Relaxed crystal structures

CuSe (F-43m), relaxed in PBEsol:
{"group": "F-43m", "cell": {"a": 5.399}, "sites": [["Cu", "4a", 0, 0, 0], ["Se", "4c", 0.25, 0.25, 0.25]]}

KCu3Se3 (Pm-3n), relaxed in r2SCAN:
{"group": "Pm-3n", "cell": {"a": 6.765}, "sites": [["K", "2a", 0, 0, 0], ["Cu", "6c", 0.25, 0, 0.5], ["Se", "6d", 0.25, 0.5, 0]]}

K9Se (P-3m1), relaxed in r2SCAN:
{"group": "P-3m1", "cell": {"a": 5.201, "c": 29.287}, "sites": [["Se", "1a", 0, 0, 0], ["K", "2d", "1/3", "2/3", 0.0381], ["K", "2c", 0, 0, 0.1272], ["K", "2d", "2/3", "1/3", 0.2474], ["K", "2d", "1/3", "2/3", 0.3732], ["K", "1b", 0, 0, 0.5]]}

KCu7Se8 (I-4m2), relaxed in r2SCAN:
{"group": "I-4m2", "cell": {"a": 3.882, "c": 45.199}, "sites": [["K", "2c", 0, 0.5, 0.25], ["Cu", "2a", 0, 0, 0], ["Cu", "4e", 0, 0, 0.5593], ["Cu", "4e", 0, 0, 0.1187], ["Cu", "4e", 0, 0, 0.6782], ["Se", "4f", 0, 0.5, 0.0296], ["Se", "4f", 0, 0.5, 0.9111], ["Se", "4f", 0, 0.5, 0.1479], ["Se", "4f", 0, 0.5, 0.7939]]}

KCu6Se5 (P-4m2), relaxed in r2SCAN:
{"group": "P-4m2", "cell": {"a": 3.944, "c": 15.188}, "sites": [["K", "1c", 0.5, 0.5, 0.5], ["Se", "1a", 0, 0, 0], ["Cu", "2g", 0, 0.5, 0.0839], ["Se", "2f", 0.5, 0.5, 0.1777], ["Cu", "2g", 0, 0.5, 0.2805], ["Cu", "2g", 0, 0.5, 0.7272], ["Se", "2e", 0, 0, 0.3702]]}

KCu4Se4 (P-3m1), relaxed in r2SCAN:
{"group": "P-3m1", "cell": {"a": 4.015, "c": 13.386}, "sites": [["K", "1a", 0, 0, 0], ["Se", "2d", "1/3", "2/3", 0.1742], ["Cu", "2d", "2/3", "1/3", 0.2052], ["Cu", "2d", "1/3", "2/3", 0.3567], ["Se", "2c", 0, 0, 0.4101]]}

K7Se (P4/nmm), no spin, relaxed in r2SCAN:
{"group": "P4/nmm", "origin": 1, "cell": {"a": 5.52, "c": 32.647}, "sites": [["K", "2a", 0, 0, 0], ["Se", "2c", 0, 0.5, 0.0591], ["K", "4f", 0, 0, 0.117], ["K", "2c", 0, 0.5, 0.2327], ["K", "2c", 0, 0.5, 0.6974], ["K", "2c", 0, 0.5, 0.3826], ["K", "2c", 0, 0.5, 0.539]]}

KCu10Se2 (P4/mmm), relaxed in r2SCAN:
{"group": "P4/mmm", "cell": {"a": 3.833, "c": 13.331}, "sites": [["K", "1b", 0, 0, 0.5], ["Cu", "2f", 0, 0.5, 0], ["Cu", "2g", 0, 0, 0.1178], ["Cu", "2h", 0.5, 0.5, 0.1183], ["Cu", "4i", 0, 0.5, 0.2401], ["Se", "2h", 0.5, 0.5, 0.3526]]}

KCu8Se2 (Cmmm), relaxed in r2SCAN:
{"group": "Cmmm", "cell": {"a": 3.801, "b": 23.635, "c": 3.851}, "sites": [["K", "2a", 0, 0, 0], ["Se", "4j", 0, 0.4164, 0.5], ["Cu", "4j", 0, 0.1486, 0.5], ["Cu", "4i", 0, 0.3538, 0], ["Cu", "4i", 0, 0.2171, 0], ["Cu", "4j", 0, 0.2836, 0.5]]}

KCu8Se2 (Cmmm), relaxed in PBEsol:
{"group": "Cmmm", "cell": {"a": 3.764, "b": 23.457, "c": 3.815}, "sites": [["K", "2a", 0, 0, 0], ["Se", "4j", 0, 0.418, 0.5], ["Cu", "4j", 0, 0.147, 0.5], ["Cu", "4i", 0, 0.3553, 0], ["Cu", "4i", 0, 0.2164, 0], ["Cu", "4j", 0, 0.2842, 0.5]]}
